Relaxed structures: Fm-3m NbN(100) on Im-3m W(110)

3 cells of NbN(100) on 4 of W(110), with [011] along [001]; the film is strained by +1.4% and −4.4% in the plane and +0.8% along its normal. The learned potential PET-MAD placed the film on the substrate, for up to three pairs of terminations. DFT then relaxed up to 6 Å on each side of the interface, with the rest of the substrate held and the rest of the film rigid, and the same atoms of each slab alone.

The interface (18 N, 18 Nb and 24 W atoms), relaxed in r2SCAN+rVV10:
60
Lattice="1.8238 2.5792 0 -7.295 5.1584 0 0 0 38.4" pbc="T T F"
W -1.823 1.292 6.652
W 0.913 1.292 6.652
W -5.47 3.871 6.652
W -2.735 3.872 6.652
W 0.001 0.001 8.803
W -3.646 2.58 8.803
W -0.911 2.58 8.803
W -4.558 5.16 8.803
W -1.824 1.29 11.031
W 0.912 1.29 11.031
W -5.471 3.869 11.031
W -2.736 3.869 11.031
W -0.912 2.579 13.248
W -4.56 5.159 13.275
W -1.835 5.166 13.272
W -5.461 7.73 13.272
W -1.825 1.29 15.441
W -2.759 3.885 15.489
W -6.362 6.432 15.489
W -5.472 3.869 15.567
W -0.913 2.58 17.617
W -0.042 0.03 17.681
W -3.608 2.551 17.682
W -4.562 5.157 17.996
Nb -0.005 3.869 19.993
Nb -2.418 5.574 20.225
Nb -4.887 7.32 20.224
N -4.565 5.158 20.323
N 0.262 1.745 20.674
N -2.096 3.413 20.675
N -2.457 5.603 22.522
N -4.848 7.293 22.521
Nb 0.327 1.699 22.775
Nb -2.162 3.461 22.775
N -0.005 3.869 22.818
Nb -4.565 5.158 22.802
Nb -2.412 5.57 24.77
Nb -4.893 7.325 24.77
N -4.564 5.158 25.047
N 0.316 1.705 25.061
N -2.15 3.449 25.063
Nb -0.004 3.863 25.054
Nb 0.298 1.724 27.228
Nb -2.134 3.444 27.228
N -0.007 3.873 27.229
Nb -4.566 5.163 27.228
N -2.439 5.592 27.229
N -4.87 7.311 27.229
N 0.305 1.726 29.401
N -2.126 3.446 29.401
N -4.558 5.165 29.401
Nb -1.822 1.298 29.607
Nb -4.253 3.017 29.607
Nb -6.685 4.737 29.607
Nb 0.302 1.72 31.539
Nb -2.13 3.44 31.539
Nb -4.561 5.159 31.539
N -1.826 1.291 31.821
N -4.257 3.011 31.821
N -6.689 4.73 31.821

The strained slab of Fm-3m NbN(100) alone (18 N and 18 Nb atoms), relaxed in r2SCAN+rVV10:
36
Lattice="1.8238 2.5792 0 -7.295 5.1584 0 0 0 25.6" pbc="T T F"
N 0.059 1.384 6.988
N -2.373 3.103 6.988
N -4.804 4.822 6.989
Nb -0.245 3.533 7.353
Nb -2.677 5.252 7.354
Nb -5.109 6.972 7.354
Nb 0.089 1.426 9.311
Nb -2.343 3.145 9.311
Nb -4.774 4.865 9.311
N -0.214 3.576 9.496
N -2.646 5.296 9.496
N -5.077 7.015 9.497
N 0.054 1.376 11.539
N -2.378 3.096 11.539
N -4.81 4.815 11.539
Nb -0.269 3.499 11.855
Nb -2.7 5.219 11.855
Nb -5.132 6.938 11.855
Nb 0.291 1.713 13.91
Nb -2.141 3.433 13.91
N -0.014 3.862 13.911
Nb -4.572 5.152 13.91
N -2.445 5.581 13.911
N -4.877 7.301 13.911
N 0.299 1.716 16.083
N -2.133 3.435 16.083
N -4.565 5.154 16.083
Nb -0.005 3.866 16.289
Nb -2.436 5.586 16.289
Nb -4.868 7.305 16.289
Nb 0.295 1.709 18.221
Nb -2.136 3.429 18.221
Nb -4.568 5.148 18.221
N -0.009 3.86 18.503
N -2.44 5.579 18.503
N -4.872 7.299 18.503
